Relaxed structures from a DFT study of the coincidence interface of Rh(111) with O-terminated α-quartz SiO2(0001)

They can include metastable forms and reference structures, such as a clean host or a free molecule. Learned potentials proposed many of the starting structures, and made any amorphous part.

A slab (O48Rh53Si20), relaxed in r2SCAN with the first 12 atoms held:
121
Lattice="9.4058 2.3273 0 -6.7184 6.982 0 0 0 30.5097" pbc="T T F"
Si 2.088 1.381 23.343
Si 6.791 2.545 23.343
Si -1.272 4.872 23.343
Si 3.431 6.036 23.343
O -1.445 3.425 23.982
O 3.257 4.589 23.982
O -4.805 6.916 23.982
O -0.102 8.08 23.982
O 1.886 2.464 24.51
O 6.589 3.627 24.51
O -1.473 5.955 24.51
O 3.229 7.118 24.51
Rh -1.568 1.659 6.771
Rh 1.133 1.673 6.781
Rh 3.801 1.664 6.778
Rh 6.49 1.668 6.774
Rh -2.91 3.982 6.771
Rh -0.22 4.002 6.763
Rh 2.466 3.991 6.783
Rh 5.153 3.992 6.776
Rh -4.253 6.334 6.797
Rh -1.569 6.316 6.765
Rh 1.141 6.324 6.772
Rh 3.806 6.324 6.78
Rh 2.472 8.647 6.771
Rh -0.222 0.887 8.924
Rh -1.55 3.208 8.913
Rh 1.117 3.225 8.946
Rh 3.796 3.218 8.93
Rh 6.512 3.212 8.939
Rh -2.902 5.53 8.925
Rh -0.206 5.541 8.899
Rh 5.152 5.543 8.909
Rh -1.561 7.867 8.915
Rh 1.141 7.873 8.913
Rh 2.45 0.896 8.951
Rh 2.456 5.543 8.96
Rh 3.796 7.864 8.955
Rh 5.142 2.444 11.046
Rh -0.225 2.42 11.12
Rh 7.831 2.419 11.143
Rh -1.537 4.722 11.098
Rh 6.48 4.742 11.093
Rh -4.249 4.757 11.071
Rh 3.781 4.764 11.1
Rh -5.591 7.075 11.111
Rh -2.909 7.081 11.053
Rh -0.212 7.085 11.058
Rh 2.444 2.424 11.164
Rh 1.144 4.76 11.165
Rh 2.47 7.079 11.193
Rh -1.569 6.281 13.145
Rh 3.816 1.625 13.182
Rh -2.88 3.99 13.196
Rh 5.127 3.996 13.212
Rh 1.125 1.569 13.313
Rh -1.6 1.703 13.283
Rh 6.457 1.714 13.255
Rh -0.184 4.01 13.307
Rh -4.203 6.312 13.326
Rh 1.073 6.432 13.336
Rh 3.849 6.369 13.298
Rh 2.454 8.651 13.303
Rh 2.452 4.022 13.507
O 5.01 1.45 14.94
O 5.392 6.043 14.861
O 0.406 0.285 14.955
O 3.923 3.764 14.984
O 1.123 4.147 15.063
O -1.498 2.071 15.229
O 0.343 6.643 15.366
O -3.737 6.25 15.468
Rh -1.704 6.566 15.569
Si 4.372 2.588 16.011
Si -0.483 1.131 16.065
Si -3.656 4.718 16.08
Si 1.124 5.418 16.122
O -2.044 4.762 16.541
O 2.563 5.991 16.561
O 3.233 1.843 16.848
O 0.635 1.917 16.914
O 5.567 3.095 16.928
O 8.107 2.506 17.086
O 0.35 4.928 17.448
O 4.961 6.551 17.368
Si 1.937 1.589 17.814
Si 6.723 2.529 17.926
Si 3.481 6.136 17.904
Si -1.153 4.703 17.978
O -4.823 7.063 18.388
O -0.32 7.995 18.356
O -1.423 3.263 18.57
O 3.46 4.715 18.638
O 3.049 7.319 18.895
O 1.976 2.605 19.035
O -1.593 5.883 18.974
O 6.698 3.476 19.215
Si -5.58 6.244 19.601
Si -0.966 7.241 19.658
Si -2.209 2.559 19.822
Si 2.596 3.899 19.761
O -0.012 0.164 20.258
O 4.591 1.178 20.274
O 1.357 4.762 20.287
O 5.987 5.82 20.287
O -4.507 5.778 20.7
O 0.141 6.948 20.774
O 3.581 3.488 20.944
O -1.174 2.357 21.017
Si 4.393 2.217 21.532
Si -3.689 4.596 21.47
Si 1.018 5.788 21.508
Si -0.303 1.105 21.562
O 1.098 1.672 22.079
O 5.804 2.767 22.052
O -2.304 5.15 22.065
O 2.389 6.362 22.098
O 0.187 5.036 22.644
O 4.879 6.219 22.632
O 3.579 1.492 22.695
O 8.286 2.65 22.688

A slab (O48Rh53Si20), relaxed in r2SCAN with the first 12 atoms held:
121
Lattice="9.4058 2.3273 0 -6.7184 6.982 0 0 0 30.5097" pbc="T T F"
Si 2.088 1.381 23.343
Si 6.791 2.545 23.343
Si -1.272 4.872 23.343
Si 3.431 6.036 23.343
O -1.445 3.425 23.982
O 3.257 4.589 23.982
O -4.805 6.916 23.982
O -0.102 8.08 23.982
O 1.886 2.464 24.51
O 6.589 3.627 24.51
O -1.473 5.955 24.51
O 3.229 7.118 24.51
Rh 0.998 1.372 6.62
Rh 3.679 1.358 6.639
Rh -3.051 3.69 6.636
Rh -0.355 3.704 6.621
Rh 2.341 3.686 6.63
Rh 5.027 3.688 6.64
Rh 7.698 3.673 6.622
Rh -4.382 6.034 6.644
Rh -1.691 6.016 6.638
Rh 0.997 6.013 6.628
Rh 3.681 6.015 6.615
Rh -0.362 8.344 6.636
Rh 2.326 8.335 6.614
Rh -0.355 0.573 8.744
Rh 2.323 0.586 8.804
Rh -1.697 2.902 8.762
Rh 0.998 2.913 8.765
Rh 3.667 2.917 8.817
Rh 6.372 2.914 8.804
Rh -3.056 5.237 8.793
Rh -0.346 5.246 8.773
Rh 2.35 5.248 8.769
Rh 5.02 5.237 8.784
Rh -1.702 7.572 8.784
Rh 1.002 7.571 8.806
Rh 3.668 7.568 8.773
Rh -0.354 2.106 10.897
Rh 5.017 2.144 10.935
Rh -1.701 4.461 10.91
Rh 1.026 4.477 10.925
Rh -0.361 6.797 10.933
Rh 2.33 2.134 10.995
Rh 7.693 2.125 11.014
Rh 3.648 4.462 10.976
Rh 6.354 4.453 10.996
Rh -5.746 6.766 10.978
Rh -3.057 6.774 10.958
Rh 2.308 6.784 11.008
Rh 4.997 6.783 10.968
Rh -0.276 3.663 12.929
Rh 3.667 1.328 13.1
Rh 1.012 1.365 13.084
Rh -3.051 3.682 13.093
Rh 5.007 3.733 13.121
Rh -1.699 5.998 13.062
Rh 3.639 6.028 13.113
Rh 7.717 3.716 13.152
Rh -4.387 5.994 13.185
Rh 0.955 6.029 13.181
Rh -0.392 8.375 13.163
Rh 2.319 8.365 13.182
Rh 2.317 3.679 13.678
O -1.784 8.109 14.736
O 4.018 3.574 14.93
O -1.088 1.751 15.117
O -2.702 3.774 15.064
O 0.039 5.819 15.059
O 2.366 8.584 15.116
O -4.223 5.937 15.151
Rh -0.687 3.723 15.258
O 1.355 3.764 15.49
Si 4.533 2.287 15.854
Si -0.363 0.587 16.053
Si -3.512 4.824 16.063
Si 1.086 5.261 16.204
O 1.01 1.267 16.534
O 5.832 2.786 16.638
O 2.369 6.12 16.561
O 3.488 1.694 16.9
O -2.33 5.435 16.978
O 4.904 6.277 16.983
O 8.258 2.567 17.407
O 0.196 4.961 17.512
Si 2.112 1.426 17.715
Si 3.498 6.112 17.758
Si 6.746 2.461 17.945
Si -1.314 4.896 18.125
O -1.613 3.352 18.451
O 3.388 4.694 18.497
O -0.265 7.952 18.47
O -4.582 7.034 18.55
O 1.853 2.641 18.744
O 3.264 7.303 18.8
O 6.488 3.532 19.111
O -1.465 5.83 19.397
Si 2.51 3.865 19.602
Si -5.486 6.209 19.634
Si -2.284 2.564 19.724
Si -0.875 7.274 19.824
O 0.02 0.091 20.232
O 1.324 4.759 20.226
O 5.955 5.807 20.323
O 4.646 1.201 20.351
O -1.162 2.293 20.833
O 3.488 3.428 20.792
O -4.53 5.75 20.83
O 0.27 7.055 20.918
Si -0.306 1.08 21.491
Si 4.366 2.284 21.529
Si -3.684 4.56 21.525
Si 1.051 5.753 21.501
O 1.073 1.652 22.075
O 5.75 2.863 22.096
O -2.303 5.139 22.09
O 2.452 6.285 22.059
O 8.253 2.664 22.627
O 0.193 5.012 22.63
O 3.565 1.557 22.704
O 4.919 6.179 22.711

A periodic cell (O48Rh92Si20), relaxed in r2SCAN with the first 25 atoms held:
160
Lattice="9.4058 2.3273 0 -6.7184 6.982 0 1.2485 0.1723 25.9086" pbc="T T T"
Rh -4.231 6.27 0.704
Rh 2.466 3.974 0.879
Rh -1.503 1.631 0.974
Rh 3.873 1.636 0.96
Rh 6.523 1.614 0.982
Rh -2.903 3.893 1.01
Rh -0.187 3.971 0.99
Rh 5.155 3.983 0.969
Rh -1.575 6.22 0.964
Rh 1.085 6.289 1.003
Rh 3.784 6.272 0.979
Rh 2.47 8.66 0.962
Rh 1.183 1.702 1.082
Si -1.368 5.138 24.112
Si 3.538 5.823 24.115
Si 6.759 2.801 24.164
Si 2.086 1.313 24.261
O 3.373 4.377 24.799
O 6.399 4.162 24.926
O -1.417 3.805 24.997
O -1.533 6.417 25.141
O -4.511 6.906 25.136
O 6.554 1.607 25.267
O 1.36 2.375 25.297
O 3.611 6.901 25.367
Rh 2.506 0.869 3.101
Rh 3.823 3.2 3.088
Rh 6.519 3.209 3.093
Rh -2.922 5.521 3.107
Rh -0.22 5.517 3.084
Rh 5.14 5.526 3.102
Rh 1.152 7.862 3.102
Rh 3.843 7.857 3.116
Rh -0.194 0.852 3.158
Rh -1.564 3.2 3.159
Rh 1.155 3.205 3.167
Rh 2.477 5.518 3.166
Rh -1.547 7.835 3.171
Rh -0.203 2.403 5.322
Rh 2.485 2.403 5.314
Rh 5.176 2.399 5.328
Rh 7.856 2.396 5.296
Rh -4.242 4.742 5.296
Rh -1.561 4.721 5.333
Rh 1.133 4.738 5.324
Rh 3.826 4.726 5.308
Rh 6.515 4.722 5.323
Rh -0.21 7.05 5.309
Rh -5.577 7.056 5.313
Rh -2.883 7.055 5.344
Rh 2.48 7.052 5.346
Rh 1.141 1.629 7.52
Rh 3.821 1.625 7.527
Rh 6.51 1.631 7.513
Rh -2.901 3.95 7.515
Rh -0.207 3.956 7.513
Rh 2.48 3.953 7.517
Rh 5.164 3.953 7.51
Rh 7.858 3.951 7.514
Rh -4.241 6.281 7.524
Rh -1.548 6.278 7.52
Rh 1.145 6.287 7.52
Rh 3.822 6.281 7.522
Rh 2.484 8.611 7.519
Rh -0.209 0.855 9.708
Rh 2.465 0.854 9.729
Rh -1.538 3.173 9.714
Rh 1.129 3.186 9.727
Rh 3.815 3.183 9.715
Rh 6.518 3.177 9.722
Rh -2.889 5.496 9.713
Rh -0.193 5.513 9.692
Rh 2.475 5.495 9.749
Rh 5.167 5.51 9.693
Rh -1.55 7.832 9.718
Rh 1.146 7.837 9.708
Rh 3.815 7.829 9.737
Rh -0.21 2.384 11.923
Rh 5.153 2.411 11.854
Rh 7.844 2.386 11.941
Rh -1.528 4.683 11.905
Rh 3.786 4.724 11.91
Rh 6.492 4.706 11.897
Rh -5.578 7.036 11.908
Rh -2.903 7.043 11.859
Rh -0.199 7.051 11.862
Rh 5.167 7.05 11.875
Rh 2.455 2.388 11.967
Rh 1.159 4.727 11.963
Rh 2.484 7.048 11.995
Rh -1.559 6.246 13.95
Rh 3.83 1.586 13.978
Rh 6.473 1.676 14.043
Rh -2.868 3.957 13.995
Rh 5.145 3.961 14.006
Rh 1.139 1.538 14.101
Rh -0.184 3.974 14.091
Rh 7.813 3.996 14.077
Rh -4.194 6.277 14.116
Rh 3.859 6.331 14.091
Rh 1.089 6.394 14.12
Rh 2.471 8.614 14.091
Rh 2.458 3.991 14.277
O 5.432 6 15.691
O 5.029 1.41 15.773
O 9.816 2.536 15.78
O 3.918 3.719 15.783
O 1.121 4.087 15.864
O 7.888 4.325 16.045
O 0.39 6.622 16.178
O -3.696 6.216 16.322
Rh -1.663 6.523 16.391
Si 4.375 2.555 16.803
Si 8.915 3.391 16.851
Si 1.162 5.373 16.882
Si 5.797 7.007 16.892
O 2.632 5.891 17.311
O -1.996 4.707 17.391
O 3.238 1.833 17.685
O 0.612 1.873 17.719
O 5.542 3.105 17.754
O 8.098 2.451 17.908
O 5.003 6.524 18.2
O 0.43 4.942 18.269
Si 1.92 1.575 18.6
Si 6.707 2.53 18.718
Si 3.511 6.081 18.654
Si -1.068 4.675 18.779
O -4.865 7.063 19.227
O -0.429 8.032 19.205
O -1.231 3.227 19.412
O 3.497 4.701 19.481
O 2.999 7.267 19.618
O 1.953 2.591 19.843
O -1.513 5.81 19.844
O 6.764 3.474 20.023
Si 3.759 8.501 20.345
Si -0.957 7.205 20.491
Si 2.627 3.857 20.557
Si 7.347 4.852 20.609
O 9.302 2.332 21.093
O 6.163 5.83 21.05
O 1.434 4.725 21.191
O -2.164 7.967 21.253
O 0.256 6.988 21.535
O 4.811 7.993 21.454
O 3.611 3.389 21.735
O 8.328 4.6 21.866
Si 5.698 6.87 22.191
Si 1.046 5.813 22.317
Si 4.368 2.134 22.397
Si 9.111 3.283 22.385
O 1.177 1.281 22.934
O 5.828 2.603 22.865
O -2.462 5.26 22.923
O 2.36 6.314 23.099
O 4.893 6.02 23.279
O 0.083 5.177 23.424
O 8.28 2.643 23.608
O 3.568 1.618 23.7

A periodic cell (O48Rh91Si20), relaxed in r2SCAN with the first 25 atoms held:
159
Lattice="9.4058 2.3273 0 -6.7184 6.982 0 1.2485 0.1723 25.9086" pbc="T T T"
Rh -4.231 6.27 0.704
Rh 2.466 3.974 0.879
Rh -1.503 1.631 0.974
Rh 3.873 1.636 0.96
Rh 6.523 1.614 0.982
Rh -2.903 3.893 1.01
Rh -0.187 3.971 0.99
Rh 5.155 3.983 0.969
Rh -1.575 6.22 0.964
Rh 1.085 6.289 1.003
Rh 3.784 6.272 0.979
Rh 2.47 8.66 0.962
Rh 1.183 1.702 1.082
Si -1.368 5.138 24.112
Si 3.538 5.823 24.115
Si 6.759 2.801 24.164
Si 2.086 1.313 24.261
O 3.373 4.377 24.799
O 6.399 4.162 24.926
O -1.417 3.805 24.997
O -1.533 6.417 25.141
O -4.511 6.906 25.136
O 6.554 1.607 25.267
O 1.36 2.375 25.297
O 3.611 6.901 25.367
Rh 2.509 0.866 3.104
Rh 3.827 3.198 3.091
Rh 6.521 3.208 3.097
Rh -2.917 5.518 3.112
Rh -0.217 5.515 3.089
Rh 5.144 5.524 3.106
Rh 1.155 7.861 3.107
Rh 3.846 7.854 3.118
Rh -0.191 0.85 3.161
Rh -1.56 3.198 3.164
Rh 1.157 3.202 3.171
Rh 2.48 5.516 3.171
Rh -1.543 7.833 3.175
Rh -0.197 2.398 5.331
Rh 2.492 2.399 5.321
Rh 5.182 2.395 5.337
Rh 7.862 2.393 5.307
Rh -4.234 4.739 5.302
Rh -1.554 4.718 5.343
Rh 1.14 4.733 5.333
Rh 3.833 4.721 5.315
Rh 6.521 4.719 5.332
Rh -0.203 7.047 5.316
Rh -5.569 7.052 5.317
Rh 2.487 7.048 5.353
Rh -2.875 7.052 5.353
Rh 1.151 1.621 7.53
Rh 3.831 1.62 7.541
Rh 6.521 1.626 7.529
Rh -2.89 3.946 7.529
Rh 2.491 3.947 7.527
Rh 5.174 3.947 7.523
Rh 7.867 3.946 7.528
Rh -0.196 3.951 7.527
Rh -4.228 6.276 7.536
Rh -1.537 6.274 7.533
Rh 1.156 6.282 7.529
Rh 3.835 6.275 7.53
Rh 2.494 8.605 7.529
Rh -0.195 0.851 9.715
Rh -1.525 3.177 9.74
Rh 1.142 3.175 9.733
Rh 3.833 3.172 9.733
Rh 6.531 3.173 9.747
Rh -2.871 5.494 9.735
Rh -0.179 5.508 9.703
Rh 5.183 5.504 9.704
Rh -1.534 7.826 9.735
Rh 1.156 7.83 9.726
Rh 3.837 7.827 9.736
Rh 2.491 0.845 9.757
Rh 2.494 5.483 9.753
Rh -0.199 2.372 11.932
Rh 5.165 2.396 11.887
Rh 3.806 4.709 11.927
Rh 6.502 4.696 11.919
Rh -5.563 7.022 11.915
Rh -2.875 7.016 11.922
Rh -0.175 7.044 11.876
Rh 5.186 7.036 11.888
Rh 2.471 2.375 11.986
Rh 7.852 2.376 11.969
Rh -1.505 4.701 11.952
Rh 1.178 4.71 11.957
Rh 2.52 7.039 11.978
Rh 3.832 1.548 14.015
Rh 5.153 3.94 14.045
Rh -2.844 3.951 14.019
Rh 1.137 1.511 14.112
Rh 6.468 1.655 14.112
Rh -0.158 3.938 14.092
Rh 7.811 3.986 14.094
Rh -4.178 6.248 14.128
Rh -1.501 6.248 14.074
Rh 3.885 6.306 14.115
Rh 1.149 6.354 14.051
Rh 2.468 8.59 14.097
Rh 2.479 3.953 14.31
O 5.008 1.289 15.707
O 9.752 2.608 15.734
O 5.441 5.956 15.656
O 3.918 3.645 15.778
O 1.113 3.969 15.844
O 0.301 6.439 15.868
O 7.856 4.373 16.052
O -4.03 6.163 16.11
Si 4.377 2.398 16.751
Si 1.045 5.335 16.791
Si 5.724 7.09 16.83
Si 8.876 3.425 16.861
O 2.489 5.904 17.26
O -2.174 4.866 17.409
O 3.203 1.743 17.634
O 0.587 1.865 17.733
O 5.515 2.988 17.715
O 8.077 2.43 17.867
O 4.868 6.546 18.088
O 0.282 4.999 18.166
Si 1.91 1.536 18.587
Si 3.41 6.083 18.581
Si 6.693 2.494 18.702
Si -1.218 4.754 18.703
O -4.902 7.026 19.214
O -0.384 8.011 19.247
O -1.292 3.282 19.342
O 3.432 4.695 19.406
O 2.936 7.243 19.606
O 1.972 2.555 19.829
O -1.554 5.818 19.884
O 6.757 3.491 19.965
Si 3.728 8.458 20.33
Si 2.618 3.85 20.52
Si 7.35 4.868 20.548
Si -0.966 7.194 20.51
O 9.29 2.295 21.102
O 6.16 5.804 21.063
O 1.428 4.707 21.183
O -2.168 7.979 21.262
O 4.79 7.956 21.437
O 0.233 6.971 21.575
O 3.62 3.41 21.702
O 8.355 4.597 21.792
Si 5.697 6.857 22.184
Si 1.041 5.787 22.315
Si 4.361 2.155 22.386
Si 9.11 3.285 22.361
O 1.17 1.275 22.939
O 5.817 2.617 22.874
O -2.471 5.259 22.931
O 2.354 6.294 23.104
O 4.897 6.024 23.294
O 0.089 5.149 23.438
O 8.275 2.673 23.601
O 3.559 1.644 23.698

A periodic cell (O48Rh91Si20), relaxed in r2SCAN with the first 25 atoms held:
159
Lattice="9.4058 2.3273 0 -6.7184 6.982 0 1.2485 0.1723 25.9086" pbc="T T T"
Rh -4.231 6.27 0.704
Rh 2.466 3.974 0.879
Rh -1.503 1.631 0.974
Rh 3.873 1.636 0.96
Rh 6.523 1.614 0.982
Rh -2.903 3.893 1.01
Rh -0.187 3.971 0.99
Rh 5.155 3.983 0.969
Rh -1.575 6.22 0.964
Rh 1.085 6.289 1.003
Rh 3.784 6.272 0.979
Rh 2.47 8.66 0.962
Rh 1.183 1.702 1.082
Si -1.368 5.138 24.112
Si 3.538 5.823 24.115
Si 6.759 2.801 24.164
Si 2.086 1.313 24.261
O 3.373 4.377 24.799
O 6.399 4.162 24.926
O -1.417 3.805 24.997
O -1.533 6.417 25.141
O -4.511 6.906 25.136
O 6.554 1.607 25.267
O 1.36 2.375 25.297
O 3.611 6.901 25.367
Rh 2.513 0.875 3.102
Rh 3.83 3.206 3.088
Rh 6.524 3.217 3.095
Rh -2.915 5.527 3.109
Rh -0.213 5.524 3.085
Rh 5.146 5.532 3.106
Rh 1.159 7.868 3.103
Rh 3.85 7.865 3.112
Rh -0.187 0.859 3.16
Rh -1.557 3.207 3.156
Rh 1.164 3.213 3.166
Rh 2.486 5.527 3.17
Rh -1.539 7.844 3.173
Rh -0.189 2.417 5.322
Rh 2.499 2.417 5.312
Rh 5.189 2.414 5.333
Rh 7.87 2.41 5.296
Rh -1.547 4.734 5.332
Rh 3.841 4.742 5.319
Rh 6.53 4.736 5.326
Rh -4.226 4.755 5.297
Rh 1.148 4.751 5.324
Rh -5.562 7.071 5.315
Rh -2.868 7.069 5.343
Rh -0.194 7.063 5.31
Rh 2.497 7.067 5.348
Rh 3.843 1.646 7.523
Rh 1.162 1.651 7.527
Rh 6.532 1.65 7.514
Rh -2.875 3.965 7.521
Rh -0.184 3.976 7.51
Rh 2.502 3.977 7.515
Rh 5.178 3.971 7.524
Rh 7.88 3.97 7.515
Rh -4.22 6.303 7.52
Rh -1.527 6.299 7.518
Rh 1.167 6.307 7.52
Rh 3.843 6.313 7.534
Rh 2.504 8.635 7.52
Rh -0.175 0.886 9.72
Rh 2.489 0.884 9.729
Rh -1.518 3.203 9.71
Rh 1.155 3.209 9.724
Rh 3.843 3.209 9.722
Rh 6.545 3.205 9.718
Rh -2.869 5.528 9.708
Rh -0.169 5.539 9.69
Rh 5.194 5.541 9.697
Rh -1.526 7.857 9.722
Rh 1.174 7.868 9.707
Rh 3.844 7.861 9.736
Rh 2.502 5.526 9.757
Rh -0.153 2.41 11.943
Rh 5.196 2.435 11.855
Rh 7.901 2.419 11.95
Rh -1.493 4.707 11.899
Rh 6.538 4.732 11.9
Rh 3.83 4.753 11.91
Rh -2.893 7.077 11.862
Rh -0.16 7.077 11.856
Rh 5.197 7.088 11.878
Rh 2.485 2.404 11.964
Rh 1.201 4.736 11.951
Rh -5.555 7.091 11.97
Rh 2.518 7.075 11.989
Rh -1.528 6.27 13.934
Rh 3.866 1.597 13.956
Rh 6.514 1.695 14.042
Rh -2.817 3.984 13.994
Rh 5.2 3.978 13.998
Rh -0.145 4.028 14.066
Rh 7.888 4.007 14.05
Rh -4.177 6.328 14.109
Rh 1.124 6.417 14.113
Rh 3.899 6.363 14.081
Rh 2.536 8.678 14.075
Rh 2.53 4.004 14.241
O 5.449 6.007 15.67
O 5.107 1.406 15.772
O 3.942 3.679 15.763
O 1.151 4.033 15.789
O 8.04 4.131 15.99
O 2.804 8.856 15.991
O 0.416 6.566 16.166
O -3.685 6.236 16.304
Rh -1.635 6.511 16.375
Si 4.442 2.546 16.8
Si 1.178 5.297 16.847
Si 8.963 3.124 16.853
Si 5.785 7.024 16.874
O 2.638 5.806 17.311
O -2.007 4.692 17.366
O 0.776 1.644 17.51
O 3.365 1.783 17.721
O 5.595 3.154 17.735
O 8.121 2.521 18.111
O 0.428 4.838 18.213
O 4.991 6.53 18.174
Si 1.989 1.508 18.542
Si 3.509 6.072 18.646
Si -1.068 4.615 18.746
Si 6.676 2.563 18.789
O -0.499 8.054 19.211
O -4.792 7.043 19.275
O -1.26 3.163 19.372
O 3.516 4.714 19.509
O 2.999 7.277 19.592
O 1.91 2.615 19.712
O -1.471 5.762 19.816
O 6.658 3.482 20.111
Si 3.756 8.499 20.349
Si 2.617 3.815 20.513
Si -0.95 7.162 20.481
Si 7.324 4.855 20.618
O 6.182 5.885 21.042
O 9.298 2.352 21.075
O 1.436 4.663 21.199
O -2.149 7.868 21.303
O 0.302 6.957 21.481
O 4.76 7.983 21.499
O 3.593 3.284 21.669
O 8.326 4.614 21.862
Si 5.687 6.878 22.208
Si 1.057 5.782 22.297
Si 4.373 2.082 22.394
Si 9.11 3.292 22.376
O 1.175 1.286 22.933
O 5.818 2.591 22.871
O -2.483 5.273 22.947
O 2.363 6.293 23.088
O 4.898 5.994 23.281
O 0.072 5.18 23.405
O 8.276 2.649 23.597
O 3.57 1.612 23.712

A periodic cell (O48Rh91Si20), relaxed in r2SCAN with the first 25 atoms held:
159
Lattice="9.4058 2.3273 0 -6.7184 6.982 0 1.2485 0.1723 25.9086" pbc="T T T"
Rh -4.231 6.27 0.704
Rh 2.466 3.974 0.879
Rh -1.503 1.631 0.974
Rh 3.873 1.636 0.96
Rh 6.523 1.614 0.982
Rh -2.903 3.893 1.01
Rh -0.187 3.971 0.99
Rh 5.155 3.983 0.969
Rh -1.575 6.22 0.964
Rh 1.085 6.289 1.003
Rh 3.784 6.272 0.979
Rh 2.47 8.66 0.962
Rh 1.183 1.702 1.082
Si -1.368 5.138 24.112
Si 3.538 5.823 24.115
Si 6.759 2.801 24.164
Si 2.086 1.313 24.261
O 3.373 4.377 24.799
O 6.399 4.162 24.926
O -1.417 3.805 24.997
O -1.533 6.417 25.141
O -4.511 6.906 25.136
O 6.554 1.607 25.267
O 1.36 2.375 25.297
O 3.611 6.901 25.367
Rh 2.509 0.867 3.103
Rh 3.828 3.2 3.088
Rh 6.523 3.208 3.094
Rh -2.918 5.519 3.109
Rh -0.217 5.514 3.084
Rh 5.145 5.524 3.103
Rh 1.156 7.861 3.103
Rh 3.847 7.855 3.117
Rh -0.189 0.85 3.159
Rh -1.559 3.199 3.161
Rh 1.158 3.203 3.172
Rh 2.481 5.516 3.169
Rh -1.543 7.833 3.173
Rh -0.195 2.401 5.329
Rh 2.494 2.4 5.316
Rh 5.185 2.395 5.33
Rh 7.864 2.394 5.297
Rh -4.233 4.74 5.297
Rh -1.551 4.72 5.337
Rh 1.144 4.732 5.332
Rh 3.834 4.722 5.311
Rh 6.523 4.72 5.323
Rh -0.2 7.047 5.311
Rh 2.489 7.049 5.347
Rh -5.57 7.055 5.318
Rh -2.875 7.053 5.345
Rh 1.143 1.621 7.537
Rh 3.831 1.622 7.527
Rh 6.522 1.626 7.522
Rh -2.891 3.945 7.516
Rh 2.499 3.945 7.529
Rh 5.177 3.949 7.51
Rh 7.869 3.948 7.511
Rh -0.195 3.959 7.526
Rh -4.23 6.276 7.526
Rh -1.538 6.277 7.52
Rh 1.158 6.282 7.52
Rh 3.833 6.277 7.524
Rh 2.494 8.606 7.52
Rh -0.194 0.848 9.718
Rh 2.483 0.851 9.733
Rh -1.526 3.165 9.715
Rh 1.143 3.185 9.727
Rh 3.828 3.178 9.72
Rh 6.531 3.167 9.722
Rh -2.873 5.492 9.715
Rh -0.181 5.508 9.691
Rh 5.183 5.501 9.698
Rh -1.533 7.832 9.721
Rh 1.155 7.83 9.711
Rh 3.832 7.824 9.739
Rh 2.493 5.49 9.754
Rh -0.186 2.381 11.927
Rh 5.209 2.39 11.899
Rh 7.857 2.371 11.947
Rh -1.508 4.678 11.905
Rh 3.815 4.707 11.923
Rh 6.52 4.679 11.906
Rh -5.556 7.03 11.916
Rh 5.187 7.044 11.874
Rh -2.876 7.05 11.859
Rh -0.188 7.074 11.886
Rh 2.483 2.385 11.968
Rh 1.18 4.73 11.964
Rh 2.491 7.047 11.99
Rh -1.559 6.247 13.934
Rh 3.912 1.588 13.966
Rh -2.843 3.949 13.99
Rh 5.191 3.928 14.017
Rh 7.852 3.976 14.04
Rh 1.17 1.532 14.094
Rh -0.163 3.982 14.086
Rh -4.177 6.277 14.121
Rh 3.884 6.312 14.082
Rh 1.06 6.438 14.075
Rh 2.5 8.592 14.066
Rh 2.479 4 14.259
O 4.928 1.416 15.745
O 5.463 5.987 15.686
O 9.805 2.464 15.783
O 3.924 3.748 15.776
O 1.128 4.114 15.844
O 7.866 4.245 16.003
O 0.388 6.654 16.117
O -3.696 6.209 16.306
Rh -1.672 6.544 16.361
Si 4.341 2.553 16.788
Si 8.902 3.337 16.833
Si 1.153 5.412 16.851
Si 5.805 7.002 16.886
O 2.623 5.928 17.288
O -1.993 4.716 17.388
O 0.581 1.856 17.69
O 3.197 1.869 17.694
O 5.524 3.083 17.736
O 8.084 2.425 17.908
O 0.424 4.982 18.24
O 4.999 6.521 18.187
Si 1.881 1.587 18.594
Si 3.502 6.083 18.636
Si 6.688 2.525 18.707
Si -1.062 4.687 18.773
O -4.885 7.072 19.222
O -0.445 8.033 19.212
O -1.213 3.237 19.408
O 3.471 4.692 19.447
O 3.001 7.26 19.617
O 1.898 2.603 19.84
O -1.511 5.807 19.851
O 6.758 3.487 19.998
Si 3.756 8.499 20.341
Si 2.61 3.857 20.539
Si -0.963 7.204 20.498
Si 7.352 4.855 20.595
O 6.171 5.834 21.043
O 9.297 2.32 21.097
O 1.436 4.74 21.187
O -2.172 7.959 21.263
O 4.815 7.995 21.446
O 0.253 6.997 21.542
O 3.605 3.382 21.708
O 8.327 4.593 21.855
Si 5.699 6.869 22.185
Si 1.045 5.82 22.318
Si 4.363 2.139 22.393
Si 9.11 3.279 22.382
O 1.175 1.278 22.935
O 5.822 2.611 22.865
O -2.467 5.259 22.928
O 2.355 6.318 23.107
O 4.888 6.018 23.269
O 0.081 5.175 23.421
O 8.278 2.644 23.607
O 3.564 1.63 23.7
